Relaxed structures from a DFT study of W(CO)6 adsorbed on bare β-Ga2O3(010)

They can include metastable forms and reference structures, such as a clean host or a free molecule. Learned potentials proposed many of the starting structures, and made any amorphous part.

A slab (C6Ga48O78W), relaxed in r2SCAN+rVV10 with the first 40 atoms held:
133
Lattice="11.595 0 0 -2.9132 11.8541 0 0 0 29" pbc="T T F"
O 1.456 0.069 5.014
O 7.253 0.069 5.014
O 1.499 3.641 5.036
O 7.296 3.641 5.036
O 4.134 3.983 5
O 9.931 3.983 5
O -1.263 7.878 5.001
O 4.535 7.878 5.001
O 1.372 8.219 5.035
O 7.17 8.219 5.035
O 1.415 11.791 5.014
O 7.213 11.791 5.014
Ga 1.415 1.8 5.404
Ga 7.213 1.8 5.404
Ga -0.049 4.481 5.366
Ga 5.748 4.481 5.366
Ga 2.92 7.38 5.366
Ga 8.718 7.38 5.366
Ga 1.456 10.06 5.404
Ga 7.253 10.06 5.404
Ga 4.34 0.983 6.488
Ga 10.137 0.983 6.488
Ga 3.006 4.064 6.47
Ga 8.803 4.064 6.47
Ga -0.135 7.796 6.471
Ga 5.663 7.796 6.471
Ga -1.469 10.877 6.488
Ga 4.329 10.877 6.488
O 0.099 5.854 6.574
O 5.896 5.854 6.574
O 2.772 6.006 6.574
O 8.57 6.006 6.574
O 0.068 2.008 6.723
O 5.866 2.008 6.723
O 2.818 2.07 6.684
O 8.616 2.07 6.684
O 0.053 9.79 6.684
O 5.85 9.79 6.684
O 2.803 9.852 6.723
O 8.6 9.852 6.723
O 4.205 4.064 8.041
O -1.311 7.789 8.049
O 4.283 0.01 8.091
O 10.097 0.039 8.129
O 1.569 3.867 8.138
O 7.368 3.869 8.119
O 9.991 4.059 8.051
O 4.478 7.789 8.053
O 1.317 7.983 8.119
O 7.101 7.985 8.114
O 4.376 11.843 8.105
O -1.423 11.851 8.097
Ga 1.31 1.895 8.23
Ga 7.136 1.893 8.242
Ga 0.011 4.912 8.188
Ga 5.825 4.918 8.187
Ga 2.863 6.938 8.195
Ga 8.659 6.953 8.189
Ga 1.547 9.954 8.247
Ga 7.324 9.975 8.241
Ga 3.041 4.036 9.518
Ga 8.807 4.026 9.54
Ga -0.124 7.834 9.539
Ga 5.666 7.837 9.54
Ga 4.336 0.991 9.613
Ga -1.454 10.815 9.607
Ga 4.352 10.849 9.642
Ga 10.118 1.021 9.685
O 5.94 1.864 9.734
O 2.781 2.067 9.677
O 8.564 2.055 9.68
O 0.062 5.927 9.686
O 2.822 5.92 9.708
O 5.823 5.924 9.695
O 8.62 5.928 9.687
O 0.106 9.803 9.654
O 5.899 9.806 9.664
O 2.719 10.024 9.745
O 8.52 9.981 9.716
O 0.146 1.877 9.758
O -1.387 7.891 11.027
O 4.407 7.914 11.046
O 4.246 3.937 11.062
O 7.295 3.88 11.097
O 10.065 3.964 11.056
O 1.349 7.99 11.093
O 7.151 7.974 11.093
O 4.224 0.084 11.246
Ga 1.426 1.86 11.209
O 1.436 3.827 11.197
O -1.364 11.813 11.175
O 10.065 0.042 11.292
Ga 7.108 1.895 11.317
Ga -0.03 5.005 11.303
Ga 5.782 4.965 11.304
Ga 2.872 6.927 11.306
Ga 8.678 6.902 11.295
Ga 7.408 9.934 11.324
Ga 1.559 9.975 11.341
O 4.455 11.8 11.261
Ga 4.364 1.456 12.448
Ga 8.723 4.143 12.358
Ga 2.903 4.159 12.371
Ga 5.738 7.732 12.374
Ga -0.08 7.768 12.373
Ga 4.307 10.476 12.544
Ga -1.435 10.609 12.59
O 2.806 2.311 12.747
O 8.609 2.31 12.679
O 0.055 9.591 12.724
O 8.575 9.854 12.733
Ga 9.901 1.063 12.791
O 5.968 1.996 12.793
O 2.857 5.878 12.782
O 8.654 5.865 12.776
O -0.009 6.036 12.787
O 5.773 6.002 12.782
O 5.857 9.553 12.757
O 2.707 9.848 12.774
O 0.182 1.663 12.894
C 0.397 0.841 13.932
O 1.447 0.161 13.982
O 4.625 11.608 14.365
C 8.605 0.108 14.695
O 9.763 3.742 15.225
C 9.981 2.624 15.333
W 10.358 0.628 15.463
C 7.882 10.449 15.501
O 8.093 9.34 15.62
C 0.405 0.98 16.716
C 9.305 0.551 17.205
O 1.28 1.153 17.416
O 8.707 0.534 18.178

A slab (C6Ga48O78W), relaxed in r2SCAN+rVV10 with the first 40 atoms held:
133
Lattice="11.595 0 0 -2.9132 11.8541 0 0 0 29" pbc="T T F"
O 1.456 0.069 5.014
O 7.253 0.069 5.014
O 1.499 3.641 5.036
O 7.296 3.641 5.036
O 4.134 3.983 5
O 9.931 3.983 5
O -1.263 7.878 5.001
O 4.535 7.878 5.001
O 1.372 8.219 5.035
O 7.17 8.219 5.035
O 1.415 11.791 5.014
O 7.213 11.791 5.014
Ga 1.415 1.8 5.404
Ga 7.213 1.8 5.404
Ga -0.049 4.481 5.366
Ga 5.748 4.481 5.366
Ga 2.92 7.38 5.366
Ga 8.718 7.38 5.366
Ga 1.456 10.06 5.404
Ga 7.253 10.06 5.404
Ga 4.34 0.983 6.488
Ga 10.137 0.983 6.488
Ga 3.006 4.064 6.47
Ga 8.803 4.064 6.47
Ga -0.135 7.796 6.471
Ga 5.663 7.796 6.471
Ga -1.469 10.877 6.488
Ga 4.329 10.877 6.488
O 0.099 5.854 6.574
O 5.896 5.854 6.574
O 2.772 6.006 6.574
O 8.57 6.006 6.574
O 0.068 2.008 6.723
O 5.866 2.008 6.723
O 2.818 2.07 6.684
O 8.616 2.07 6.684
O 0.053 9.79 6.684
O 5.85 9.79 6.684
O 2.803 9.852 6.723
O 8.6 9.852 6.723
O -1.327 7.764 8.042
O 1.49 0.002 8.107
O 4.288 0.032 8.098
O 10.091 0.022 8.099
O 7.363 3.884 8.125
O 4.178 4.071 8.092
O 9.98 4.071 8.063
O 4.493 7.786 8.056
O 1.294 7.969 8.098
O 7.11 7.979 8.127
O 4.372 11.843 8.104
Ga 1.321 1.913 8.237
Ga 7.123 1.902 8.228
O 1.566 3.877 8.152
Ga 0.011 4.91 8.192
Ga 5.803 4.92 8.204
Ga 8.65 6.924 8.197
Ga 2.863 6.957 8.174
Ga 1.53 9.968 8.215
Ga 7.343 9.963 8.243
Ga -0.157 7.802 9.525
Ga 5.687 7.845 9.549
Ga 10.109 1.016 9.624
Ga 4.311 1.075 9.614
Ga 3.017 4.05 9.614
Ga 8.803 4.03 9.56
O 0.078 9.77 9.607
Ga -1.451 10.838 9.631
Ga 4.345 10.802 9.613
O 0.128 1.902 9.731
O 5.92 1.931 9.692
O 2.739 2.089 9.72
O 8.551 2.064 9.684
O 0.056 5.896 9.718
O 5.825 5.926 9.724
O 8.609 5.924 9.716
O 2.818 5.954 9.69
O 5.929 9.818 9.661
O 2.745 9.911 9.682
O 8.525 9.996 9.73
O -1.402 7.88 11.03
O 4.415 8.015 11.029
O 1.249 11.823 11.047
O 10.069 3.909 11.089
O 1.336 8.027 11.077
O 7.14 8.021 11.143
Ga 7.095 1.887 11.249
O 7.304 3.864 11.156
O 4.186 4.036 11.193
Ga 2.892 7.014 11.215
Ga 1.461 9.953 11.167
O -1.386 11.779 11.234
O 4.468 11.786 11.192
O 10.054 0.116 11.258
Ga 1.346 1.851 11.257
O 1.565 3.86 11.287
Ga -0.002 4.936 11.332
Ga 5.784 4.96 11.341
Ga 8.65 6.912 11.319
Ga 7.388 10.01 11.322
Ga 8.725 4.131 12.429
Ga -0.082 7.731 12.365
Ga 5.701 7.769 12.398
Ga 10.252 1.51 12.46
Ga 2.918 4.442 12.527
Ga -1.5 10.554 12.617
Ga 4.317 10.61 12.603
Ga 4.786 0.5 12.699
O 5.984 1.809 12.675
O 0.024 9.562 12.679
O 2.53 10.445 12.734
O 0.321 1.904 12.805
O 8.655 5.865 12.79
O -0.009 6.006 12.787
O 5.764 6.038 12.793
O 2.839 6.191 12.791
O 5.754 9.582 12.83
O 8.481 9.914 12.794
O 3.133 1.63 12.877
O 8.712 2.325 12.864
C 3.374 2.225 14.007
O 3.076 3.461 14.109
O -1.03 11.227 14.632
O 4.063 11.491 14.685
C 5.934 0.105 14.969
C -0.085 11.717 15.12
O 6.321 3.55 15.492
C 5.633 2.653 15.621
W 4.325 1.052 15.671
C 3.095 2.192 16.906
C 4.822 0.077 17.387
O 2.481 2.809 17.635
O 2.148 11.379 18.36
